Relaxed point defects in PrFeSi (P4/nmm)

Each is one defect in a periodic cell, named by the atoms that it adds and removes. Nearby atoms may have rearranged, and its site needn't be the most stable one. Unless it was free, the lattice is the bulk crystal's, which may come from another functional.

One Pr vacancy (Fe16Pr15Si16), relaxed in r2SCAN:
47
Lattice="-0.0599 -8.3398 -6.9242 -8.3398 -0.0599 -6.9242 16.5598 -16.5598 -13.8485" pbc="T T T"
Si 5.07 -19.77 -22.151
Si 13.396 -23.89 -22.037
Si 9.229 -19.724 -22.037
Fe 7.107 -19.717 -20.828
Fe 5.123 -17.733 -20.828
Si 7.144 -17.695 -19.506
Pr 9.242 -19.758 -18.568
Pr 13.41 -19.71 -18.576
Pr 0.93 -15.63 -18.596
Pr 5.082 -15.598 -18.568
Pr 11.298 -17.598 -16.154
Pr 7.241 -13.542 -16.154
Pr 3.005 -13.555 -16.119
Si 5.084 -15.59 -15.112
Si -3.21 -11.49 -15.099
Si 0.97 -11.476 -15.112
Si 9.27 -15.57 -14.938
Fe 11.416 -15.609 -13.868
Fe 7.125 -15.53 -13.868
Fe 5.079 -13.467 -13.904
Fe 9.231 -13.424 -13.868
Fe -1.117 -11.486 -13.88
Fe 3.093 -11.481 -13.904
Fe -3.206 -9.397 -13.88
Fe 1.03 -9.435 -13.868
Si 11.361 -13.479 -12.683
Si -1.101 -9.381 -12.684
Si 7.176 -13.475 -12.634
Si 3.084 -9.384 -12.634
Pr 0.958 -11.442 -11.645
Pr 5.13 -11.43 -11.599
Pr -3.162 -7.322 -11.645
Pr 3.06 -9.36 -9.18
Pr 7.27 -9.289 -9.173
Pr -5.291 -5.291 -9.174
Pr -1.08 -5.22 -9.18
Si 0.99 -7.29 -8.271
Fe -3.155 -5.244 -6.956
Fe -5.244 -3.155 -6.956
Fe -1.008 -7.334 -6.895
Fe 2.988 -7.246 -6.895
Fe 1.034 -5.292 -6.895
Fe -7.334 -1.008 -6.895
Si -1.079 -5.221 -5.725
Si 3.116 -5.164 -5.659
Si -5.221 -1.079 -5.725
Pr -1.025 -1.025 -2.272

One Fe vacancy (Fe15Pr16Si16, net moment 2.6 μB), relaxed in r2SCAN:
47
Lattice="-0.0599 -8.3398 -6.9242 -8.3398 -0.0599 -6.9242 16.5598 -16.5598 -13.8485" pbc="T T T"
Pr 9.3 -23.906 -25.61
Si 13.36 -23.864 -22.039
Si 9.244 -19.759 -22
Si 5.066 -19.75 -22
Fe 15.398 -23.821 -20.754
Fe 7.155 -19.755 -20.773
Fe 9.223 -17.686 -20.773
Fe 5.048 -17.648 -20.773
Si 7.15 -17.666 -19.545
Pr 9.253 -19.767 -18.54
Pr 13.416 -19.738 -18.487
Pr 0.943 -15.624 -18.494
Pr 5.087 -15.605 -18.494
Pr 11.345 -17.627 -16.128
Pr 7.227 -13.512 -16.081
Pr 3.026 -13.62 -15.936
Si 9.29 -15.585 -15.115
Si -3.197 -11.504 -15.138
Si 0.947 -11.446 -15.138
Si 5.185 -15.619 -15.035
Fe 3.001 -11.378 -13.867
Fe 7.252 -15.628 -13.83
Fe 11.355 -15.555 -13.848
Fe 5.147 -13.483 -13.848
Fe 9.322 -13.521 -13.848
Fe -1.125 -11.475 -13.848
Fe -3.113 -9.487 -13.848
Fe 0.972 -9.377 -13.848
Si 7.22 -13.504 -12.621
Si 11.385 -13.49 -12.582
Si -1.096 -9.402 -12.558
Si 3.045 -9.34 -12.582
Pr -3.27 -7.324 -11.761
Pr 0.954 -11.431 -11.563
Pr 5.117 -11.403 -11.616
Pr 7.259 -9.336 -9.21
Pr -5.255 -5.263 -9.203
Pr -1.109 -5.214 -9.21
Pr 3.064 -9.269 -9.012
Si 0.905 -7.27 -8.11
Fe -3.162 -5.232 -6.924
Fe 0.923 -5.123 -6.924
Fe -5.191 -3.232 -6.943
Si 3.07 -5.105 -5.738
Si -5.2 -1.165 -5.738
Si -1.094 -5.207 -5.634
Pr -1.077 -1.037 -2.233

One Si vacancy (Fe16Pr16Si15), relaxed in r2SCAN:
47
Lattice="-0.0599 -8.3398 -6.9242 -8.3398 -0.0599 -6.9242 16.5598 -16.5598 -13.8485" pbc="T T T"
Pr 9.21 -23.909 -25.542
Si 13.341 -23.844 -21.979
Si 5.07 -19.77 -21.965
Si 9.275 -19.778 -21.979
Fe 15.414 -23.815 -20.759
Fe 7.182 -19.78 -20.775
Fe 5.059 -17.658 -20.775
Fe 9.305 -17.706 -20.759
Fe 13.338 -21.734 -20.74
Fe 11.386 -19.782 -20.74
Si 7.17 -17.67 -19.597
Pr 9.231 -19.734 -18.522
Pr 0.93 -15.63 -18.46
Pr 5.106 -15.609 -18.522
Pr 13.41 -19.71 -18.435
Pr 11.292 -17.592 -16.012
Pr 3.021 -13.539 -16.023
Pr 7.248 -13.548 -16.012
Si 5.139 -15.635 -15.055
Si -3.21 -11.49 -15.124
Si 0.925 -11.421 -15.055
Fe 7.324 -15.702 -13.875
Fe 11.215 -15.438 -13.875
Fe 9.402 -13.624 -13.875
Fe 5.141 -13.541 -13.851
Fe 3.018 -11.419 -13.851
Fe 0.858 -9.235 -13.875
Fe -1.186 -11.417 -13.815
Fe -3.137 -9.466 -13.815
Si 7.235 -13.535 -12.654
Si 3.025 -9.324 -12.654
Si 11.377 -13.463 -12.509
Si -1.117 -9.397 -12.509
Pr 5.13 -11.43 -11.666
Pr 0.969 -11.465 -11.598
Pr -3.185 -7.31 -11.598
Pr 7.201 -9.358 -9.197
Pr -5.221 -5.221 -9.197
Pr 3.063 -9.363 -9.146
Pr -1.083 -5.216 -9.146
Si 0.99 -7.29 -8.08
Fe 3.126 -7.325 -6.91
Fe 0.955 -5.154 -6.91
Si -1.107 -5.193 -5.671
Si 3.09 -5.19 -5.749
Si -5.193 -1.107 -5.671
Pr -1.041 -1.041 -2.175
